Relaxed structures from a DFT study of Al at the Σ7 (21-30)[0001] symmetric tilt grain boundary in hcp Ru

They can include metastable forms and reference structures, such as a clean host or a free molecule. Learned potentials proposed many of the starting structures, and made any amorphous part.

A periodic cell (AlRu107), relaxed in r2SCAN with the first 16 atoms held:
108
Lattice="4.2623 7.1544 0 -4.2623 7.1544 0 0 0 24.4834" pbc="T T T"
Ru 1.066 2.713 0.559
Ru -1.065 4.311 0.594
Ru 1.066 9.867 0.559
Ru -1.065 11.465 0.594
Ru -3.196 7.284 0.99
Ru 1.066 7.285 0.99
Ru -1.065 8.839 1.774
Ru 3.197 8.84 1.774
Ru 1.066 2.329 22.514
Ru 1.066 9.484 22.514
Ru -1.065 6.449 23.426
Ru 3.197 6.448 23.426
Ru 1.066 4.989 23.677
Ru 1.066 12.144 23.677
Ru -1.065 8.812 23.876
Ru 3.197 8.812 23.876
Ru 1.066 4.816 2.066
Ru 1.066 11.97 2.066
Ru -1.065 6.302 2.336
Ru 3.197 6.302 2.337
Ru 1.066 2.238 3.127
Ru 1.066 9.393 3.127
Ru -1.065 3.787 3.3
Ru -1.065 10.941 3.299
Ru -3.196 6.85 3.827
Ru 1.066 6.85 3.828
Ru -1.065 8.368 4.285
Ru 3.198 8.367 4.284
Ru 1.067 4.298 4.77
Ru 1.066 11.453 4.771
Ru -1.065 5.84 5.028
Ru 3.198 5.84 5.029
Ru -3.196 8.886 5.734
Ru 1.067 8.886 5.734
Ru -1.065 3.267 5.978
Ru -1.064 10.42 5.981
Ru -3.196 6.352 6.512
Ru 1.065 6.352 6.512
Ru -1.065 7.879 6.918
Ru 3.197 7.876 6.916
Ru 1.066 3.796 7.439
Ru 1.066 10.951 7.439
Ru -1.065 5.331 7.665
Ru -1.065 12.483 7.667
Ru -3.196 8.409 8.395
Ru 1.066 8.409 8.395
Ru -1.065 2.778 8.669
Ru -1.065 9.942 8.674
Ru -3.195 5.845 9.096
Ru 1.066 5.845 9.096
Ru -1.065 7.36 9.538
Ru 3.198 7.364 9.532
Ru 1.075 3.279 10.145
Ru 1.058 10.433 10.145
Ru -1.065 4.826 10.268
Ru -1.065 11.994 10.282
Ru -3.172 7.873 11.155
Ru 1.044 7.874 11.155
Ru -1.064 2.224 11.383
Ru -1.065 9.379 11.427
Ru -3.184 5.526 11.627
Ru 1.052 5.527 11.627
Ru 1.06 2.857 12.832
Ru -1.065 4.448 12.801
Ru 1.073 10.011 12.833
Ru -1.065 11.661 12.823
Al 3.198 7.16 12.947
Ru -1.065 7.032 13.229
Ru -3.174 5.502 14.028
Ru 1.046 5.502 14.028
Ru -1.065 2.322 14.307
Ru -1.064 9.514 14.304
Ru -3.177 7.98 14.586
Ru 1.047 7.98 14.586
Ru -1.064 4.909 15.374
Ru -1.064 12.076 15.394
Ru 1.068 3.371 15.546
Ru 1.064 10.527 15.546
Ru 3.197 7.443 16.144
Ru -1.065 7.463 16.082
Ru -3.185 5.945 16.545
Ru 1.056 5.945 16.545
Ru -1.065 2.856 17.016
Ru -1.065 10.031 17.011
Ru -3.191 8.483 17.279
Ru 1.062 8.483 17.28
Ru -1.065 5.432 17.993
Ru 3.197 5.429 17.997
Ru 1.064 3.894 18.236
Ru 1.069 11.049 18.236
Ru -1.065 7.967 18.763
Ru 3.197 7.967 18.751
Ru -3.193 6.443 19.174
Ru 1.063 6.443 19.174
Ru -1.065 3.367 19.694
Ru -1.065 10.519 19.692
Ru 1.065 1.833 19.915
Ru 1.067 8.988 19.915
Ru -1.065 5.913 20.648
Ru 3.197 5.914 20.651
Ru 1.067 4.386 20.921
Ru 1.065 11.54 20.921
Ru -1.065 8.476 21.35
Ru 3.197 8.472 21.351
Ru -3.196 6.959 21.801
Ru 1.066 6.959 21.801
Ru -1.065 3.902 22.401
Ru -1.065 11.056 22.403

A periodic cell (AlRu107), relaxed in r2SCAN with the first 16 atoms held:
108
Lattice="4.2623 7.1544 0 -4.2623 7.1544 0 0 0 24.4834" pbc="T T T"
Ru 1.066 2.713 0.559
Ru -1.065 4.311 0.594
Ru 1.066 9.867 0.559
Ru -1.065 11.465 0.594
Ru -3.196 7.284 0.99
Ru 1.066 7.285 0.99
Ru -1.065 8.839 1.774
Ru 3.197 8.84 1.774
Ru 1.066 2.329 22.514
Ru 1.066 9.484 22.514
Ru -1.065 6.449 23.426
Ru 3.197 6.448 23.426
Ru 1.066 4.989 23.677
Ru 1.066 12.144 23.677
Ru -1.065 8.812 23.876
Ru 3.197 8.812 23.876
Ru 1.066 4.806 2.078
Ru 1.066 11.961 2.076
Ru -1.064 6.296 2.353
Ru 3.195 6.296 2.354
Ru 1.066 2.219 3.136
Ru 1.066 9.372 3.136
Ru -1.066 3.77 3.307
Ru -1.065 10.924 3.307
Ru -3.197 6.83 3.849
Ru 1.066 6.829 3.856
Ru -1.066 8.343 4.298
Ru 3.197 8.343 4.297
Ru 1.065 4.27 4.786
Ru 1.066 11.423 4.786
Ru -1.063 5.811 5.045
Ru 3.195 5.811 5.045
Ru -3.197 8.854 5.756
Ru 1.065 8.853 5.757
Ru -1.063 3.237 6.004
Ru -1.068 10.391 6.004
Ru -3.197 6.316 6.522
Ru 1.065 6.312 6.542
Ru -1.063 7.831 6.941
Ru 3.194 7.831 6.941
Ru 1.065 3.759 7.481
Ru 1.065 10.919 7.46
Ru -1.063 5.296 7.689
Ru -1.069 12.451 7.69
Ru 1.065 8.346 8.434
Ru -3.197 8.357 8.423
Ru -1.069 2.722 8.675
Ru -1.063 9.876 8.675
Ru -3.197 5.82 9.101
Ru 1.065 5.83 9.159
Ru -1.063 7.323 9.623
Ru 3.193 7.324 9.622
Ru 1.065 3.163 10.148
Ru 1.066 10.341 10.163
Ru -1.119 4.757 10.279
Ru -1.014 11.911 10.278
Ru -3.197 7.9 11.271
Ru 1.066 7.884 11.284
Ru -1.071 2.184 11.46
Ru -1.061 9.339 11.459
Al 1.066 5.373 11.566
Ru -3.198 5.503 11.605
Ru 1.065 2.911 12.837
Ru -1.117 4.491 12.786
Ru -1.016 11.645 12.786
Ru 1.065 10.066 12.853
Ru -1.074 7.105 13.16
Ru 3.203 7.104 13.162
Ru 1.064 5.55 13.94
Ru -3.197 5.542 14.008
Ru -1.062 2.388 14.311
Ru -1.07 9.542 14.311
Ru -3.198 8.058 14.547
Ru 1.065 8.054 14.549
Ru -1.067 4.966 15.348
Ru -1.066 12.121 15.348
Ru 1.065 3.435 15.514
Ru 1.064 10.582 15.539
Ru -1.064 7.498 16.053
Ru 3.194 7.498 16.052
Ru -3.197 5.981 16.522
Ru 1.065 5.968 16.495
Ru -1.062 2.903 16.998
Ru -1.07 10.058 16.998
Ru -3.197 8.513 17.257
Ru 1.065 8.51 17.256
Ru -1.064 5.458 17.968
Ru 3.194 5.458 17.968
Ru 1.065 3.926 18.222
Ru 1.065 11.079 18.219
Ru -1.066 7.993 18.74
Ru 3.196 7.994 18.74
Ru 1.066 6.467 19.144
Ru -3.197 6.467 19.156
Ru -1.067 3.388 19.678
Ru -1.066 10.542 19.678
Ru 1.065 1.858 19.9
Ru 1.066 9.009 19.901
Ru -1.064 5.929 20.629
Ru 3.195 5.929 20.63
Ru 1.065 4.398 20.909
Ru 1.066 11.553 20.912
Ru -1.065 8.49 21.338
Ru 3.197 8.489 21.337
Ru -3.197 6.967 21.789
Ru 1.066 6.968 21.79
Ru -1.065 3.908 22.397
Ru -1.065 11.062 22.396

A periodic cell (AlRu107), relaxed in r2SCAN with the first 16 atoms held:
108
Lattice="4.2623 7.1544 0 -4.2623 7.1544 0 0 0 24.4834" pbc="T T T"
Ru 1.066 2.713 0.559
Ru -1.065 4.311 0.594
Ru 1.066 9.867 0.559
Ru -1.065 11.465 0.594
Ru -3.196 7.284 0.99
Ru 1.066 7.285 0.99
Ru -1.065 8.839 1.774
Ru 3.197 8.84 1.774
Ru 1.066 2.329 22.514
Ru 1.066 9.484 22.514
Ru -1.065 6.449 23.426
Ru 3.197 6.448 23.426
Ru 1.066 4.989 23.677
Ru 1.066 12.144 23.677
Ru -1.065 8.812 23.876
Ru 3.197 8.812 23.876
Ru 1.066 4.807 2.075
Ru 1.066 11.961 2.073
Ru -1.065 6.295 2.344
Ru 3.195 6.295 2.344
Ru 1.066 2.218 3.135
Ru 1.066 9.372 3.133
Ru -1.066 3.768 3.303
Ru -1.066 10.923 3.303
Ru -3.197 6.829 3.836
Ru 1.066 6.831 3.842
Ru -1.065 8.343 4.295
Ru 3.197 8.343 4.295
Ru 1.066 4.272 4.774
Ru 1.065 11.426 4.774
Ru -1.064 5.813 5.034
Ru 3.196 5.813 5.034
Ru -3.197 8.85 5.754
Ru 1.065 8.85 5.752
Ru -1.069 3.236 5.994
Ru -1.062 10.391 5.995
Ru -3.197 6.318 6.511
Ru 1.065 6.319 6.522
Ru -1.062 7.831 6.937
Ru 3.192 7.831 6.937
Ru 1.065 3.76 7.448
Ru 1.065 10.92 7.462
Ru -1.069 5.288 7.667
Ru -1.063 12.442 7.667
Ru -3.197 8.359 8.393
Ru 1.065 8.353 8.434
Ru -1.066 2.724 8.679
Ru -1.066 9.879 8.679
Ru -3.196 5.824 9.088
Ru 1.065 5.787 9.104
Ru -1.061 7.327 9.668
Ru 3.191 7.327 9.668
Ru 1.065 3.247 10.126
Ru 1.065 10.384 10.14
Ru -1.06 4.769 10.252
Ru -1.073 11.924 10.252
Al -3.197 7.995 11.345
Ru 1.066 7.955 11.295
Ru -1.092 2.26 11.448
Ru -1.04 9.414 11.45
Ru -3.199 5.528 11.573
Ru 1.064 5.525 11.602
Ru -1.073 4.538 12.81
Ru 1.065 10.117 12.848
Ru -1.061 11.692 12.81
Ru 1.065 3.005 12.878
Ru -1.045 7.104 13.139
Ru 3.174 7.105 13.138
Ru 1.065 5.535 14.006
Ru -3.197 5.574 13.992
Ru -1.064 2.414 14.301
Ru -1.068 9.568 14.3
Ru 1.064 8.081 14.547
Ru -3.198 8.082 14.564
Ru -1.071 4.972 15.375
Ru -1.061 12.126 15.375
Ru 1.064 10.595 15.534
Ru 1.065 3.435 15.555
Ru -1.064 7.516 16.056
Ru 3.194 7.516 16.057
Ru -3.197 5.997 16.525
Ru 1.065 5.997 16.522
Ru -1.07 2.912 17.012
Ru -1.062 10.066 17.013
Ru -3.197 8.522 17.262
Ru 1.065 8.522 17.261
Ru -1.066 5.47 17.981
Ru 3.196 5.47 17.981
Ru 1.065 3.937 18.231
Ru 1.065 11.092 18.23
Ru -1.066 8 18.744
Ru 3.196 8 18.745
Ru -3.197 6.473 19.164
Ru 1.065 6.474 19.166
Ru -1.067 3.396 19.683
Ru -1.066 10.55 19.683
Ru 1.065 1.864 19.904
Ru 1.066 9.019 19.904
Ru -1.066 5.933 20.643
Ru 3.197 5.933 20.643
Ru 1.065 4.404 20.918
Ru 1.065 11.558 20.918
Ru -1.065 8.495 21.34
Ru 3.197 8.495 21.34
Ru -3.196 6.973 21.795
Ru 1.066 6.973 21.794
Ru -1.065 3.909 22.4
Ru -1.065 11.063 22.4

A periodic cell (AlRu107), relaxed in r2SCAN with the first 16 atoms held:
108
Lattice="4.2623 7.1544 0 -4.2623 7.1544 0 0 0 24.4834" pbc="T T T"
Ru 1.066 2.713 0.559
Ru -1.065 4.311 0.594
Ru 1.066 9.867 0.559
Ru -1.065 11.465 0.594
Ru -3.196 7.284 0.99
Ru 1.066 7.285 0.99
Ru -1.065 8.839 1.774
Ru 3.197 8.84 1.774
Ru 1.066 2.329 22.514
Ru 1.066 9.484 22.514
Ru -1.065 6.449 23.426
Ru 3.197 6.448 23.426
Ru 1.066 4.989 23.677
Ru 1.066 12.144 23.677
Ru -1.065 8.812 23.876
Ru 3.197 8.812 23.876
Ru 1.067 4.812 2.073
Ru 1.066 11.967 2.073
Ru -1.065 6.302 2.344
Ru 3.197 6.301 2.342
Ru 1.066 2.236 3.133
Ru 1.066 9.391 3.133
Ru -1.065 3.784 3.307
Ru -1.065 10.938 3.309
Ru -3.197 6.847 3.84
Ru 1.068 6.847 3.84
Ru -1.065 8.366 4.293
Ru 3.198 8.366 4.293
Ru 1.066 4.296 4.782
Ru 1.067 11.45 4.782
Ru -1.065 5.84 5.04
Ru 3.197 5.838 5.047
Ru -3.196 8.883 5.746
Ru 1.066 8.883 5.746
Ru -1.065 3.263 5.995
Ru -1.065 10.42 5.995
Ru -3.197 6.349 6.528
Ru 1.066 6.349 6.528
Ru -1.065 7.874 6.934
Ru 3.197 7.874 6.934
Ru 1.067 3.796 7.454
Ru 1.065 10.95 7.454
Ru -1.065 5.326 7.678
Ru -1.065 12.478 7.698
Ru -3.198 8.404 8.41
Ru 1.067 8.405 8.411
Ru -1.065 2.776 8.69
Ru -1.065 9.933 8.7
Ru -3.205 5.847 9.117
Ru 1.076 5.847 9.117
Ru -1.065 7.365 9.575
Ru 3.197 7.374 9.575
Ru 1.061 3.276 10.173
Ru 1.071 10.43 10.173
Ru -1.065 4.845 10.267
Ru -1.065 11.979 10.326
Ru -3.195 7.896 11.194
Ru 1.066 7.896 11.194
Ru -1.065 2.2 11.411
Ru -1.065 9.344 11.399
Ru -3.157 5.501 11.635
Ru 1.027 5.501 11.635
Ru 1.028 2.877 12.838
Ru -1.065 4.468 12.813
Ru 1.105 10.031 12.838
Al -1.065 11.608 12.824
Ru -1.065 7.086 13.146
Ru 3.197 7.096 13.137
Ru -3.149 5.494 14.012
Ru 1.018 5.494 14.013
Ru -1.065 2.326 14.326
Ru -1.065 9.492 14.344
Ru -3.198 8.012 14.548
Ru 1.067 8.012 14.548
Ru -1.065 12.074 15.34
Ru -1.065 4.925 15.392
Ru 1.061 3.386 15.528
Ru 1.07 10.541 15.528
Ru -1.065 7.474 16.049
Ru 3.197 7.464 16.048
Ru -3.199 5.949 16.528
Ru 1.069 5.949 16.528
Ru -1.065 2.869 17.004
Ru -1.065 10.023 16.991
Ru -3.2 8.479 17.264
Ru 1.071 8.479 17.264
Ru -1.065 5.431 17.984
Ru 3.197 5.432 17.966
Ru 1.068 3.899 18.224
Ru 1.064 11.054 18.225
Ru -1.066 7.966 18.747
Ru 3.197 7.967 18.748
Ru -3.196 6.446 19.157
Ru 1.066 6.446 19.157
Ru -1.065 3.367 19.683
Ru -1.065 10.525 19.685
Ru 1.067 1.835 19.906
Ru 1.065 8.989 19.906
Ru -1.065 5.916 20.637
Ru 3.197 5.913 20.628
Ru 1.065 4.387 20.913
Ru 1.067 11.542 20.912
Ru -1.065 8.477 21.342
Ru 3.198 8.477 21.342
Ru -3.199 6.958 21.791
Ru 1.069 6.958 21.791
Ru -1.065 3.904 22.398
Ru -1.065 11.059 22.396

A periodic cell (AlRu107), relaxed in r2SCAN with the first 16 atoms held:
108
Lattice="4.2623 7.1544 0 -4.2623 7.1544 0 0 0 24.4834" pbc="T T T"
Ru 1.066 2.713 0.559
Ru -1.065 4.311 0.594
Ru 1.066 9.867 0.559
Ru -1.065 11.465 0.594
Ru -3.196 7.284 0.99
Ru 1.066 7.285 0.99
Ru -1.065 8.839 1.774
Ru 3.197 8.84 1.774
Ru 1.066 2.329 22.514
Ru 1.066 9.484 22.514
Ru -1.065 6.449 23.426
Ru 3.197 6.448 23.426
Ru 1.066 4.989 23.677
Ru 1.066 12.144 23.677
Ru -1.065 8.812 23.876
Ru 3.197 8.812 23.876
Ru 1.066 4.814 2.074
Ru 1.066 11.968 2.073
Ru -1.066 6.301 2.343
Ru 3.197 6.301 2.344
Ru 1.066 2.237 3.135
Ru 1.066 9.39 3.135
Ru -1.065 3.784 3.308
Ru -1.065 10.939 3.308
Ru -3.196 6.846 3.839
Ru 1.066 6.848 3.837
Ru -1.065 8.365 4.295
Ru 3.198 8.365 4.295
Ru 1.066 4.295 4.785
Ru 1.066 11.45 4.783
Ru -1.063 5.839 5.046
Ru 3.196 5.838 5.046
Ru -3.196 8.882 5.75
Ru 1.066 8.88 5.749
Ru -1.065 3.262 5.997
Ru -1.064 10.416 5.997
Ru -3.196 6.35 6.527
Ru 1.066 6.349 6.537
Ru -1.065 7.873 6.939
Ru 3.197 7.873 6.939
Ru 1.066 3.795 7.452
Ru 1.066 10.949 7.456
Ru -1.064 5.325 7.684
Ru -1.066 12.479 7.684
Ru -3.196 8.406 8.421
Ru 1.066 8.399 8.421
Ru -1.062 2.78 8.69
Ru -1.068 9.934 8.69
Ru -3.196 5.844 9.113
Ru 1.066 5.83 9.134
Ru -1.065 7.362 9.583
Ru 3.197 7.361 9.582
Ru 1.066 3.285 10.176
Ru 1.067 10.431 10.158
Ru -1.067 4.837 10.294
Ru -1.063 11.99 10.294
Ru -3.196 7.926 11.222
Ru 1.066 7.89 11.195
Ru -1.061 2.206 11.436
Ru -1.069 9.361 11.435
Ru -3.197 5.531 11.628
Ru 1.067 5.519 11.673
Ru 1.066 2.91 12.842
Ru -1.112 4.473 12.826
Ru 1.066 10.043 12.821
Ru -1.018 11.627 12.826
Ru -1.126 7.078 13.173
Ru 3.254 7.078 13.172
Ru -3.196 5.499 14.012
Al 1.065 5.524 14.059
Ru -1.071 2.36 14.3
Ru -1.06 9.514 14.3
Ru -3.197 8.046 14.547
Ru 1.065 8.031 14.553
Ru -1.099 4.903 15.366
Ru -1.032 12.058 15.365
Ru 1.065 10.508 15.546
Ru 1.065 3.328 15.554
Ru -1.06 7.459 16.041
Ru 3.192 7.459 16.041
Ru -3.196 5.959 16.532
Ru 1.066 5.96 16.516
Ru -1.065 2.863 17.014
Ru -1.066 10.017 17.014
Ru -3.197 8.484 17.25
Ru 1.066 8.469 17.252
Ru -1.064 5.436 17.974
Ru 3.196 5.436 17.974
Ru 1.066 3.898 18.21
Ru 1.066 11.057 18.221
Ru -1.067 7.963 18.748
Ru 3.197 7.963 18.748
Ru -3.197 6.442 19.165
Ru 1.066 6.438 19.152
Ru -1.065 3.368 19.678
Ru -1.067 10.522 19.678
Ru 1.066 1.834 19.906
Ru 1.066 8.99 19.904
Ru -1.065 5.912 20.638
Ru 3.196 5.912 20.638
Ru 1.066 4.385 20.915
Ru 1.066 11.538 20.914
Ru -1.065 8.475 21.341
Ru 3.197 8.475 21.341
Ru -3.197 6.959 21.789
Ru 1.066 6.958 21.786
Ru -1.065 3.902 22.402
Ru -1.065 11.057 22.402

A periodic cell (AlRu107), relaxed in r2SCAN with the first 16 atoms held:
108
Lattice="4.2623 7.1544 0 -4.2623 7.1544 0 0 0 24.4834" pbc="T T T"
Ru 1.066 2.713 0.559
Ru -1.065 4.311 0.594
Ru 1.066 9.867 0.559
Ru -1.065 11.465 0.594
Ru -3.196 7.284 0.99
Ru 1.066 7.285 0.99
Ru -1.065 8.839 1.774
Ru 3.197 8.84 1.774
Ru 1.066 2.329 22.514
Ru 1.066 9.484 22.514
Ru -1.065 6.449 23.426
Ru 3.197 6.448 23.426
Ru 1.066 4.989 23.677
Ru 1.066 12.144 23.677
Ru -1.065 8.812 23.876
Ru 3.197 8.812 23.876
Ru 1.066 4.809 2.068
Ru 1.067 11.963 2.067
Ru -1.065 6.296 2.336
Ru 3.197 6.296 2.34
Ru 1.067 2.219 3.128
Ru 1.065 9.374 3.128
Ru -1.065 3.771 3.298
Ru -1.065 10.928 3.295
Ru -3.199 6.832 3.833
Ru 1.07 6.832 3.833
Ru -1.065 8.345 4.301
Ru 3.198 8.346 4.288
Ru 1.069 4.274 4.774
Ru 1.063 11.428 4.774
Ru -1.065 5.816 5.027
Ru 3.198 5.82 5.035
Ru -3.198 8.861 5.742
Ru 1.069 8.861 5.742
Ru -1.064 3.252 6.003
Ru -1.064 10.389 5.997
Ru -3.2 6.321 6.512
Ru 1.071 6.32 6.511
Ru -1.064 7.826 6.882
Ru 3.197 7.838 6.92
Ru 1.065 3.765 7.449
Ru 1.067 10.92 7.448
Ru -1.065 5.295 7.652
Ru -1.065 12.438 7.665
Ru -3.211 8.352 8.409
Ru 1.083 8.352 8.409
Ru -1.065 2.734 8.676
Ru -1.064 9.895 8.678
Ru -3.223 5.827 9.094
Ru 1.095 5.827 9.094
Ru 3.198 7.345 9.588
Al -1.065 7.356 9.731
Ru 1.079 3.218 10.154
Ru -1.064 4.757 10.236
Ru 1.056 10.373 10.154
Ru -1.064 11.957 10.283
Ru -3.255 7.899 11.258
Ru 1.126 7.899 11.258
Ru -1.064 2.239 11.438
Ru -1.065 9.356 11.459
Ru -3.155 5.51 11.61
Ru 1.026 5.511 11.61
Ru 1.071 2.906 12.848
Ru -1.064 4.495 12.811
Ru 1.063 10.061 12.848
Ru -1.064 11.644 12.789
Ru -1.064 7.068 13.238
Ru 3.198 7.067 13.261
Ru -3.203 5.511 14.007
Ru 1.074 5.511 14.007
Ru -1.064 2.396 14.319
Ru -1.064 9.54 14.318
Ru -3.201 8.05 14.579
Ru 1.072 8.051 14.579
Ru -1.064 4.956 15.372
Ru -1.065 12.116 15.369
Ru 1.068 3.416 15.55
Ru 1.065 10.57 15.55
Ru -1.064 7.499 16.067
Ru 3.198 7.501 16.076
Ru -3.194 5.98 16.528
Ru 1.066 5.98 16.528
Ru -1.064 2.895 17.019
Ru -1.064 10.05 17.018
Ru -3.194 8.507 17.276
Ru 1.066 8.507 17.276
Ru -1.065 5.457 17.985
Ru 3.198 5.458 17.981
Ru 1.067 3.923 18.233
Ru 1.066 11.078 18.233
Ru -1.065 7.989 18.756
Ru 3.197 7.991 18.758
Ru -3.196 6.465 19.167
Ru 1.067 6.464 19.167
Ru -1.065 3.388 19.688
Ru -1.065 10.542 19.688
Ru 1.067 1.856 19.911
Ru 1.067 9.011 19.912
Ru -1.065 5.927 20.644
Ru 3.197 5.926 20.643
Ru 1.066 4.398 20.92
Ru 1.066 11.553 20.92
Ru -1.065 8.488 21.346
Ru 3.198 8.487 21.346
Ru -3.196 6.968 21.797
Ru 1.066 6.968 21.797
Ru -1.065 3.906 22.402
Ru -1.065 11.06 22.402

A slab (AlRu107, net moment 3.6 μB), relaxed in r2SCAN with the first 16 atoms held:
108
Lattice="4.2623 7.1544 0 -4.2623 7.1544 0 0 0 36.46" pbc="T T F"
Ru 1.067 2.347 16.278
Ru 1.067 9.502 16.278
Ru -1.064 6.462 17.182
Ru 3.198 6.462 17.182
Ru 1.067 4.999 17.436
Ru 1.067 12.153 17.436
Ru -1.064 8.826 17.639
Ru 3.198 8.826 17.639
Ru 1.067 2.718 18.807
Ru -1.064 4.32 18.838
Ru 1.067 9.873 18.807
Ru -1.064 11.473 18.838
Ru -3.195 7.293 19.244
Ru 1.067 7.293 19.244
Ru -1.064 8.841 20.022
Ru 3.198 8.842 20.022
Ru -1.09 4.43 6.516
Ru -1.038 11.585 6.517
Al 1.067 2.943 6.772
Ru 1.067 10.002 6.753
Ru -1.058 6.922 7.325
Ru 3.192 6.922 7.325
Ru -3.195 5.446 7.573
Ru 1.067 5.459 7.599
Ru -1.067 2.346 8.124
Ru -1.062 9.5 8.124
Ru -3.195 7.99 8.421
Ru 1.067 7.987 8.422
Ru -1.075 4.937 9.034
Ru -1.053 12.091 9.034
Ru 1.067 10.558 9.31
Ru 1.067 3.433 9.375
Ru -1.063 7.465 9.899
Ru 3.197 7.465 9.899
Ru 1.067 5.949 10.217
Ru -3.195 5.962 10.215
Ru -1.069 2.873 10.794
Ru -1.059 10.028 10.794
Ru -3.195 8.496 11.05
Ru 1.067 8.496 11.066
Ru -1.067 5.44 11.722
Ru 3.201 5.44 11.722
Ru 1.067 3.904 11.988
Ru 1.067 11.06 11.988
Ru -1.066 7.978 12.536
Ru 3.2 7.978 12.536
Ru -3.195 6.45 12.915
Ru 1.067 6.456 12.916
Ru -1.065 3.384 13.45
Ru -1.063 10.538 13.45
Ru 1.067 1.852 13.684
Ru 1.067 9.003 13.683
Ru -1.065 5.926 14.39
Ru 3.199 5.926 14.39
Ru 1.067 4.4 14.678
Ru 1.067 11.558 14.683
Ru -1.065 8.486 15.119
Ru 3.199 8.486 15.118
Ru -3.195 6.97 15.553
Ru 1.067 6.969 15.553
Ru -1.064 3.915 16.165
Ru -1.065 11.069 16.165
Ru 1.067 4.815 20.314
Ru 1.067 11.969 20.315
Ru -1.064 6.302 20.596
Ru 3.198 6.302 20.595
Ru 1.067 2.236 21.374
Ru 1.067 9.39 21.374
Ru -1.064 3.785 21.546
Ru -1.064 10.94 21.546
Ru -3.195 6.845 22.091
Ru 1.067 6.845 22.091
Ru -1.064 8.362 22.531
Ru 3.198 8.362 22.53
Ru 1.067 4.296 23.026
Ru 1.067 11.45 23.026
Ru -1.064 5.835 23.304
Ru 3.198 5.835 23.304
Ru -3.196 8.877 23.977
Ru 1.067 8.877 23.977
Ru -1.064 3.266 24.227
Ru -1.064 10.42 24.227
Ru -3.196 6.339 24.779
Ru 1.067 6.338 24.779
Ru -1.064 7.86 25.15
Ru 3.198 7.86 25.15
Ru 1.067 3.783 25.695
Ru 1.067 10.938 25.695
Ru -1.064 5.309 25.961
Ru -1.064 12.463 25.961
Ru -3.195 8.409 26.614
Ru 1.067 8.409 26.614
Ru -1.064 2.785 26.908
Ru -1.064 9.939 26.908
Ru -3.195 5.826 27.437
Ru 1.067 5.826 27.437
Ru -1.064 7.34 27.794
Ru 3.198 7.34 27.794
Ru 1.067 3.287 28.35
Ru 1.067 10.441 28.35
Ru -1.064 4.813 28.642
Ru -1.064 11.967 28.642
Ru -3.195 7.732 29.193
Ru 1.067 7.731 29.193
Ru -1.064 2.22 29.443
Ru -1.064 9.374 29.443
Ru -3.196 5.501 29.958
Ru 1.067 5.501 29.958

A slab (AlRu107, net moment 4.1 μB), relaxed in r2SCAN with the first 16 atoms held:
108
Lattice="4.2623 7.1544 0 -4.2623 7.1544 0 0 0 36.46" pbc="T T F"
Ru 1.067 2.347 16.278
Ru 1.067 9.502 16.278
Ru -1.064 6.462 17.182
Ru 3.198 6.462 17.182
Ru 1.067 4.999 17.436
Ru 1.067 12.153 17.436
Ru -1.064 8.826 17.639
Ru 3.198 8.826 17.639
Ru 1.067 2.718 18.807
Ru -1.064 4.32 18.838
Ru 1.067 9.873 18.807
Ru -1.064 11.473 18.838
Ru -3.195 7.293 19.244
Ru 1.067 7.293 19.244
Ru -1.064 8.841 20.022
Ru 3.198 8.842 20.022
Ru -1.064 4.443 6.504
Ru -1.064 11.597 6.503
Ru 1.067 2.883 6.757
Ru 1.067 10.037 6.757
Ru -1.064 6.93 7.323
Ru 3.198 6.93 7.323
Ru -3.195 5.443 7.581
Ru 1.067 5.443 7.581
Ru -1.064 2.341 8.143
Ru -1.064 9.496 8.143
Ru -3.195 8.004 8.432
Ru 1.067 8.004 8.432
Ru -1.064 4.934 9.028
Ru -1.064 12.088 9.028
Ru 1.067 3.41 9.304
Ru 1.067 10.565 9.304
Ru -1.064 7.469 9.899
Ru 3.198 7.469 9.899
Ru -3.195 5.951 10.221
Ru 1.067 5.951 10.222
Ru -1.064 2.876 10.799
Ru -1.064 10.03 10.799
Ru -3.195 8.494 11.066
Ru 1.067 8.494 11.066
Ru -1.064 5.439 11.723
Ru 3.198 5.438 11.723
Ru 1.067 3.908 11.99
Ru 1.067 11.063 11.99
Ru -1.064 7.979 12.539
Ru 3.198 7.979 12.538
Ru -3.195 6.455 12.911
Ru 1.067 6.455 12.911
Ru -1.064 3.386 13.449
Ru -1.064 10.541 13.449
Ru 1.067 1.854 13.683
Ru 1.067 9.008 13.683
Ru -1.064 5.929 14.391
Ru 3.198 5.929 14.391
Ru 1.067 4.403 14.684
Ru 1.067 11.557 14.684
Ru -1.064 8.489 15.116
Ru 3.198 8.488 15.116
Ru -3.195 6.971 15.552
Ru 1.067 6.971 15.552
Ru -1.064 3.916 16.169
Ru -1.064 11.071 16.168
Ru 1.067 4.813 20.32
Ru 1.066 11.968 20.32
Ru -1.064 6.302 20.596
Ru 3.198 6.301 20.599
Ru 1.066 2.236 21.374
Ru 1.068 9.391 21.374
Ru -1.064 3.785 21.549
Ru -1.064 10.937 21.554
Ru -3.194 6.845 22.09
Ru 1.065 6.845 22.09
Ru -1.064 8.362 22.525
Ru 3.198 8.361 22.529
Ru 1.067 4.296 23.027
Ru 1.067 11.451 23.027
Ru -1.064 5.833 23.302
Ru 3.198 5.836 23.302
Ru -3.196 8.878 23.976
Ru 1.068 8.878 23.976
Ru -1.064 3.264 24.23
Ru -1.064 10.421 24.233
Ru -3.199 6.337 24.78
Ru 1.071 6.337 24.78
Ru 3.198 7.867 25.144
Ru -1.064 7.858 25.15
Ru 1.064 3.78 25.706
Ru 1.07 10.935 25.706
Ru -1.064 5.31 25.973
Ru -1.064 12.457 25.978
Ru -3.204 8.412 26.609
Ru 1.076 8.412 26.609
Ru -1.064 9.925 26.847
Ru -1.064 2.781 26.916
Ru -3.187 5.835 27.437
Ru 1.059 5.835 27.437
Ru -1.064 7.322 27.743
Ru 3.198 7.321 27.783
Ru 1.063 3.273 28.382
Ru 1.071 10.427 28.382
Ru -1.064 4.803 28.661
Ru -1.064 11.982 28.66
Ru -3.231 7.737 29.19
Ru 1.103 7.737 29.19
Al -1.064 9.324 29.385
Ru -1.064 2.219 29.454
Ru -3.193 5.514 29.954
Ru 1.064 5.514 29.954
